Relaxed surfaces of CdZn3Te4 (I-42m)

Miller indices refer to the conventional cell with roughly a = 6.1 Å, c = 12.3 Å. A slab's termination, or an adsorbate's site, needn't be the most stable one. Unless it was free, the lattice is the bulk crystal's, which may come from another functional.

A (102) slab (5 Cd, 20 Te and 15 Zn atoms), relaxed in r2SCAN+rVV10:
40
Lattice="6.1448 0 0 0 17.3547 0 0 0 23.2396" pbc="T T F"
Te 1.679 8.685 6.884
Te 1.355 4.466 7.021
Te 1.444 17.193 7.015
Te 1.473 12.958 7.131
Cd 2.718 2.178 7.702
Zn 2.734 6.509 7.759
Zn 2.751 10.834 7.779
Zn 2.729 15.104 7.796
Zn 0.153 4.32 9.348
Cd 0.214 8.665 9.276
Te 4.79 15.161 9.34
Zn 0.166 17.322 9.297
Zn 0.136 12.978 9.386
Te 4.811 2.135 9.485
Te 4.673 6.412 9.453
Te 4.657 10.898 9.49
Te 1.687 4.322 11.529
Te 1.536 0.069 11.581
Zn 3.187 2.144 11.566
Zn 3.198 6.476 11.62
Cd 3.181 15.154 11.62
Te 1.687 8.631 11.71
Zn 3.187 10.808 11.673
Te 1.536 12.883 11.658
Te 4.657 2.055 13.749
Te 4.673 6.541 13.786
Te 4.811 10.818 13.754
Zn 0.153 8.632 13.892
Zn 0.166 12.985 13.942
Te 4.79 15.146 13.899
Zn 0.136 17.329 13.853
Cd 0.214 4.288 13.963
Zn 2.729 15.203 15.444
Zn 2.751 2.119 15.461
Zn 2.734 6.444 15.481
Cd 2.718 10.775 15.538
Te 1.473 17.349 16.108
Te 1.355 8.486 16.218
Te 1.444 13.114 16.224
Te 1.679 4.268 16.355

A (110) slab (3 Cd, 12 Te and 9 Zn atoms), relaxed in r2SCAN+rVV10 with the first 8 atoms held:
24
Lattice="7.5111 0 0 -2.4841 7.0885 0 0 0 25.3418" pbc="T T F"
Zn 0 0 11.535
Te -0.098 2.611 11.535
Cd 2.514 3.544 11.535
Te 2.53 6.317 11.535
Te -1.187 6.168 13.608
Zn 3.756 0 13.708
Zn -1.242 3.544 13.708
Te 3.811 2.624 13.807
Te -0.11 2.878 6.952
Te 2.275 6.24 6.952
Cd 7.173 0.24 7.657
Zn 2.162 3.793 7.688
Te 3.831 2.61 9.236
Zn -1.18 3.503 9.26
Zn 1.331 7.043 9.26
Te -1.149 6.141 9.481
Te 0.052 2.734 15.857
Te 2.464 6.136 15.857
Zn 2.577 3.499 16
Cd -2.382 7.016 16.038
Zn 3.406 0.216 17.566
Zn 5.95 3.802 17.566
Te 3.7 2.703 18.232
Te -1.23 6.199 18.462

A (001) slab (3 Cd, 12 Te and 9 Zn atoms), relaxed in r2SCAN+rVV10:
24
Lattice="6.1448 0 0 0 6.1448 0 0 0 32.7605" pbc="T T F"
Te 4.338 1.43 8.443
Zn 0 3.072 8.396
Te 1.807 4.714 8.443
Cd 0 0 10.118
Zn 3.072 3.072 10.128
Te 1.595 1.622 11.765
Te 4.549 4.523 11.765
Zn 3.072 0 13.243
Zn 0 3.072 13.28
Te 4.677 1.457 14.759
Te 1.468 4.688 14.759
Zn 0 0 16.38
Cd 3.072 3.072 16.38
Te 1.468 1.457 18.002
Te 4.677 4.688 18.002
Zn 3.072 0 19.518
Zn 0 3.072 19.481
Te 4.549 1.622 20.996
Te 1.595 4.523 20.996
Cd 0 0 22.642
Zn 3.072 3.072 22.632
Te 1.807 1.43 24.318
Te 4.338 4.714 24.318
Zn 0 3.072 24.364

A (103) slab (6 Cd, 24 Te and 18 Zn atoms), relaxed in r2SCAN+rVV10 with the first 18 atoms held:
48
Lattice="11.4863 0 0 3.2873 11.8418 0 0 0 24.5848" pbc="T T F"
Te 4.828 0.327 10.592
Te 6.472 6.248 10.592
Cd 8.18 4.106 11.027
Cd 9.823 10.027 11.027
Te 10.747 5.061 11.462
Te 12.39 10.982 11.462
Zn 12.279 2.968 11.877
Zn 13.923 8.889 11.877
Te 3.26 3.805 12.215
Te 4.903 9.726 12.215
Zn 4.893 1.83 12.728
Zn 6.536 7.751 12.728
Te 7.309 2.681 13.241
Te 8.953 8.602 13.241
Zn 8.992 0.692 13.578
Zn 10.636 6.613 13.578
Te 11.384 1.696 13.993
Te 13.027 7.616 13.993
Te 12.831 10.887 6.849
Te 4.389 3.97 7.805
Cd 3.241 9.381 7.938
Te 5.962 9.857 7.857
Cd 2.28 2.559 8.486
Te 9.867 8.551 8.573
Te 8.286 2.617 8.659
Zn 9.391 0.279 9.034
Zn 5.836 2.129 8.99
Zn 7.396 8.058 8.994
Te 2.429 7.304 9.739
Zn 11.356 6.914 9.773
Te 0.514 1.214 9.897
Zn 4.06 5.268 10.12
Zn 5.666 11.143 10.109
Cd 3.215 5.444 14.526
Cd 4.879 11.293 14.556
Te 4.306 0.306 14.799
Zn 7.728 4.708 14.784
Te 5.804 6.442 14.928
Zn 11.565 3.661 15.626
Zn 9.383 9.88 15.581
Zn 13.373 9.576 15.675
Te 11.543 11.341 15.81
Te 9.866 5.517 15.885
Zn 3.348 2.189 16.03
Zn 6.149 8.51 16.582
Te 2.273 4.195 16.933
Te 4.074 10.035 16.913
Te 8.324 9.001 17.683

A (110) slab (5 Cd, 20 Te and 15 Zn atoms), relaxed in r2SCAN+rVV10 with the first 16 atoms held:
40
Lattice="7.5111 0 0 -2.4841 7.0885 0 0 0 34.0318" pbc="T T F"
Te -1.187 6.168 13.608
Zn 3.756 0 13.708
Zn -1.242 3.544 13.708
Te 3.811 2.624 13.807
Cd 0 0 15.88
Te 0.017 2.773 15.88
Zn 2.514 3.544 15.88
Te 2.416 6.155 15.88
Te 3.811 2.624 17.953
Zn 3.756 0 18.053
Zn -1.242 3.544 18.053
Te -1.187 6.168 18.152
Zn 0 0 20.225
Te -0.098 2.611 20.225
Cd 2.514 3.544 20.225
Te 2.53 6.317 20.225
Te -0.129 2.887 6.905
Te 2.26 6.256 6.905
Cd 7.152 0.254 7.632
Zn 2.137 3.811 7.644
Te 3.807 2.627 9.192
Zn -1.207 3.524 9.204
Zn 1.302 7.062 9.204
Te -1.17 6.157 9.454
Zn 7.507 0.003 11.533
Te -0.129 2.625 11.479
Cd 2.514 3.544 11.511
Te 2.507 6.342 11.479
Zn 3.752 0.011 22.395
Zn 6.258 3.544 22.395
Te -1.21 6.185 22.362
Te 3.782 2.644 22.571
Te 0.024 2.752 24.572
Te 2.438 6.155 24.572
Zn 2.542 3.524 24.758
Cd -2.415 7.039 24.789
Zn 3.386 0.239 26.286
Zn 5.922 3.814 26.286
Te 3.677 2.719 26.978
Te -1.241 6.207 27.192

A (102) slab (8 Cd, 32 Te and 24 Zn atoms), relaxed in r2SCAN+rVV10 with the first 18 atoms held:
64
Lattice="6.1448 0 0 0 17.3547 0 0 0 29.7476" pbc="T T F"
Te 1.606 8.637 11.711
Te 4.679 10.817 13.698
Te 4.538 2.04 13.797
Cd 0 4.301 13.789
Te 4.538 6.561 13.781
Zn 0 8.639 13.789
Zn 0 12.978 13.789
Zn 0 17.317 13.789
Te 4.679 15.139 13.88
Te 1.606 17.318 15.867
Zn 3.072 2.125 15.958
Te 1.606 4.286 16.05
Zn 3.072 6.464 15.958
Te 1.466 8.542 15.966
Cd 3.072 10.802 15.958
Te 1.466 13.063 15.951
Zn 3.072 15.141 15.958
Te 4.679 6.465 18.037
Te 1.566 8.677 6.872
Te 1.263 4.465 6.985
Te 1.341 17.206 6.986
Te 1.378 12.963 7.069
Cd 2.616 2.181 7.709
Zn 2.635 6.508 7.748
Zn 2.644 10.834 7.741
Zn 2.617 15.11 7.766
Zn 0.044 4.318 9.299
Cd 0.128 8.665 9.284
Zn 0.017 12.985 9.307
Te 4.673 15.168 9.321
Zn 0.05 17.329 9.257
Te 4.574 6.416 9.448
Te 4.699 2.137 9.509
Te 4.554 10.895 9.451
Te 1.419 0.069 11.545
Te 1.593 4.317 11.471
Zn 3.073 2.131 11.607
Zn 3.085 6.473 11.613
Zn 3.066 10.826 11.628
Te 1.43 12.893 11.571
Cd 3.062 15.164 11.613
Zn 6.139 4.276 18.12
Zn 0.012 8.63 18.135
Zn 0.001 12.972 18.14
Cd 6.135 17.293 18.135
Te 4.502 2.209 18.177
Te 4.492 15.034 18.203
Te 4.666 10.786 18.277
Te 1.627 12.966 20.239
Te 1.481 4.208 20.297
Te 1.502 8.687 20.3
Zn 3.09 2.118 20.441
Zn 3.117 10.785 20.448
Te 1.601 17.29 20.427
Cd 3.2 6.438 20.464
Zn 3.122 15.129 20.491
Zn 5.717 4.269 22.007
Zn 5.707 8.595 22
Cd 5.688 12.921 22.038
Zn 5.69 17.347 21.982
Te 4.451 2.14 22.679
Te 4.335 10.638 22.762
Te 4.413 15.251 22.762
Te 4.639 6.426 22.876
